Relaxed structures: Pnma Sb2S3(100) on P63/m Si3N4(10-10)

2 cells of Sb2S3(100) on 4 of Si3N4(10-10), with [010] along [1-210]; the film is strained by +3.5% and −1.1% in the plane and −0.6% along its normal. The learned potential PET-MAD placed the film on the substrate, for up to three pairs of terminations. DFT then relaxed up to 6 Å on each side of the interface, with the rest of the substrate held and the rest of the film rigid, and the same atoms of each slab alone.

The strained slab of Pnma Sb2S3(100) alone (48 S and 32 Sb atoms), relaxed in r2SCAN+rVV10:
80
Lattice="0 7.5971 0 -11.6109 0 0 0 0 35.84" pbc="T T F"
S -9.932 2.562 7.09
S -9.932 6.36 7.091
S -7.014 0.66 7.81
Sb -0.036 0.664 7.762
S -7.014 4.458 7.81
Sb -0.036 4.462 7.76
S -1.901 2.563 8.838
S -1.9 6.361 8.838
Sb -8.188 2.559 8.957
Sb -8.188 6.358 8.957
Sb -4.244 0.664 9.749
Sb -4.244 4.463 9.749
S -10.779 0.663 10.035
S -10.781 4.462 10.033
S -5.591 2.564 10.765
S -5.591 6.363 10.765
Sb -0.93 2.563 11.09
Sb -0.93 6.362 11.091
S -2.751 0.663 11.742
S -2.751 4.462 11.741
S -8.483 2.561 12.75
S -8.483 6.359 12.75
Sb -6.699 0.635 13.408
Sb -6.699 4.433 13.408
S -11.339 0.667 13.656
S -11.339 4.466 13.656
S -4.915 2.561 14.488
S -4.915 6.359 14.488
Sb -10.04 2.565 14.719
Sb -10.04 6.364 14.719
Sb -2.524 0.644 15.435
Sb -2.524 4.443 15.435
S -7.664 0.653 15.671
S -7.664 4.452 15.671
S -1.23 2.543 16.502
S -1.23 6.342 16.502
Sb -5.877 2.577 16.755
Sb -5.877 6.376 16.755
S -4.087 0.649 17.399
S -4.087 4.448 17.399
S -9.895 2.546 18.437
S -9.895 6.345 18.437
Sb -0.068 0.675 19.095
Sb -0.068 4.474 19.095
S -7.039 0.642 19.345
S -7.039 4.44 19.345
S -1.863 2.555 20.167
S -1.863 6.354 20.167
Sb -8.338 2.539 20.404
Sb -8.338 6.338 20.404
Sb -4.243 0.669 21.12
Sb -4.243 4.467 21.12
S -10.714 0.661 21.361
S -10.714 4.46 21.361
S -5.539 2.572 22.183
S -5.539 6.37 22.183
Sb -0.897 2.54 22.429
Sb -0.897 6.339 22.429
S -2.683 0.66 23.086
S -2.683 4.458 23.086
S -8.554 2.573 24.086
S -8.554 6.372 24.086
Sb -6.747 0.672 24.752
Sb -6.747 4.471 24.752
S -11.396 0.669 25.086
S -11.396 4.468 25.086
S -4.998 2.575 25.799
S -4.998 6.374 25.799
Sb -10.031 2.566 26.09
Sb -10.031 6.365 26.09
Sb -2.394 0.671 26.876
Sb -2.394 4.47 26.876
S -7.743 0.67 26.994
S -7.743 4.469 26.994
S -1.247 2.573 28.04
S -1.247 6.372 28.04
Sb -5.866 2.563 28.073
Sb -5.866 6.361 28.073
S -4.156 0.666 28.739
S -4.156 4.465 28.739
